Relaxed surfaces of CsTa8Si8N20 (P-6m2)

Miller indices refer to the conventional cell with roughly a = 5.9 Å, c = 15.6 Å. A slab's termination, or an adsorbate's site, needn't be the most stable one. Unless it was free, the lattice is the bulk crystal's, which may come from another functional.

A (11-21) slab (4 Cs, 80 N, 32 Si and 32 Ta atoms), relaxed in r2SCAN with the first 56 atoms held:
148
Lattice="10.1973 0 0 5.0986 15.9898 0 0 0 27.6905" pbc="T T F"
Si 4.247 10.858 11.718
Si 9.346 10.856 11.724
Si 1.7 3.796 11.896
Si 6.802 3.778 11.893
N 3.404 4.323 11.995
N 8.498 4.314 11.993
N 4.249 12.529 12.034
N 9.348 12.529 12.034
Ta 7.647 13.77 12.265
Ta 12.746 13.769 12.268
Cs 5.099 7.182 12.53
N 9.348 15.177 12.53
N 14.446 15.177 12.53
Ta 2.548 0.595 12.792
Ta 7.647 0.594 12.795
N 4.249 1.835 13.026
N 9.348 1.835 13.026
N 3.404 10.041 13.066
N 8.498 10.05 13.067
Si 6.802 10.586 13.168
Si 11.897 10.568 13.164
Si 4.247 3.506 13.342
Si 9.346 3.508 13.336
N 5.946 4.053 13.437
N 11.044 4.051 13.446
N 11.897 12.246 13.479
N 6.798 12.258 13.481
Ta 5.099 13.501 13.714
Ta 10.199 13.499 13.713
N 6.798 14.906 13.977
N 11.897 14.906 13.977
Ta 5.101 0.323 14.24
Ta 10.197 0.321 14.24
N 1.699 1.564 14.473
N 6.798 1.576 14.475
N 5.946 9.771 14.508
N 11.044 9.769 14.517
Si 4.247 10.314 14.618
Si 9.346 10.316 14.611
Si 1.703 3.236 14.786
Si 6.798 3.255 14.789
N 3.399 3.772 14.886
N 8.503 3.781 14.888
N 4.249 11.987 14.927
N 9.348 11.987 14.928
Ta 7.647 13.227 15.162
Ta 12.746 13.228 15.158
Cs 10.197 6.64 15.423
N 9.348 14.635 15.424
N 14.446 14.635 15.423
Ta 2.548 0.052 15.689
Ta 7.647 0.053 15.685
N 4.249 1.293 15.92
N 9.348 1.293 15.919
N 3.399 9.508 15.961
N 8.503 9.499 15.959
N 6.693 15.745 8.411
N 11.798 15.761 8.41
Ta 5.338 1.125 8.515
Ta 10.43 1.101 8.511
N 1.521 2.587 8.511
N 6.624 2.617 8.523
N 5.897 10.744 8.844
N 10.973 10.708 8.865
N 9.247 13.085 8.927
N 14.333 13.072 8.932
Si 4.449 11.443 9.101
Si 9.544 11.463 9.114
Si 1.868 4.054 9.235
Si 6.962 4.098 9.232
N 3.292 4.85 9.217
N 8.408 4.872 9.224
Ta 7.746 14.296 9.368
Ta 12.847 14.3 9.365
Cs 10.083 7.649 9.459
N 9.219 15.767 9.719
N 14.316 15.764 9.724
Ta 2.522 1.137 9.907
Ta 7.62 1.143 9.908
N 4.204 2.329 9.98
N 9.301 2.329 9.976
N 8.475 10.615 10.209
N 13.571 10.624 10.211
Si 6.768 11.086 10.225
Si 11.875 11.096 10.231
Si 4.202 4.043 10.375
Si 9.301 4.035 10.387
N 10.997 4.512 10.544
N 6.761 12.853 10.466
N 11.854 12.857 10.457
N 5.902 4.517 10.557
Ta 5.046 14.026 10.78
Ta 10.147 14.031 10.781
N 6.778 15.443 11.117
N 11.876 15.443 11.118
Ta 5.075 0.867 11.342
Ta 10.175 0.869 11.342
N 1.69 2.106 11.556
N 6.788 2.095 11.559
N 11.049 10.347 11.646
N 5.951 10.348 11.655
Si 6.805 10.018 16.023
Si 11.907 10.039 16.024
Si 4.258 2.989 16.186
Si 9.354 2.985 16.195
N 5.95 3.497 16.291
N 11.048 3.494 16.282
N 6.788 11.707 16.368
N 11.886 11.719 16.369
Ta 5.075 12.958 16.601
Ta 10.174 12.959 16.602
N 6.763 14.358 16.876
N 11.861 14.359 16.877
Ta 5.045 15.768 17.205
Ta 10.143 15.764 17.204
N 1.663 0.991 17.448
N 5.923 9.305 17.398
N 11.025 9.3 17.384
N 6.754 0.988 17.458
Si 4.227 9.767 17.55
Si 9.326 9.757 17.561
Si 1.673 2.744 17.706
Si 6.779 2.734 17.701
N 3.378 3.222 17.71
N 8.472 3.214 17.709
N 4.249 11.48 17.962
N 9.351 11.477 17.954
Ta 7.591 12.681 18.045
Ta 12.689 12.68 18.047
N 9.214 14.035 18.314
N 14.31 14.041 18.308
Cs 4.992 6.152 18.515
Ta 7.715 15.519 18.531
Ta 12.822 15.524 18.534
N 3.339 8.948 18.724
N 8.423 8.97 18.732
Si 12.085 9.714 18.717
Si 6.992 9.757 18.716
Si 4.433 2.358 18.801
Si 9.537 2.384 18.817
N 4.097 0.743 19.009
N 9.187 0.76 19.006
N 5.867 3.103 19.066
N 10.99 3.071 19.085
N 11.725 11.188 19.441
Ta 5.241 12.604 19.357
Ta 10.343 12.578 19.355
N 6.627 11.219 19.453
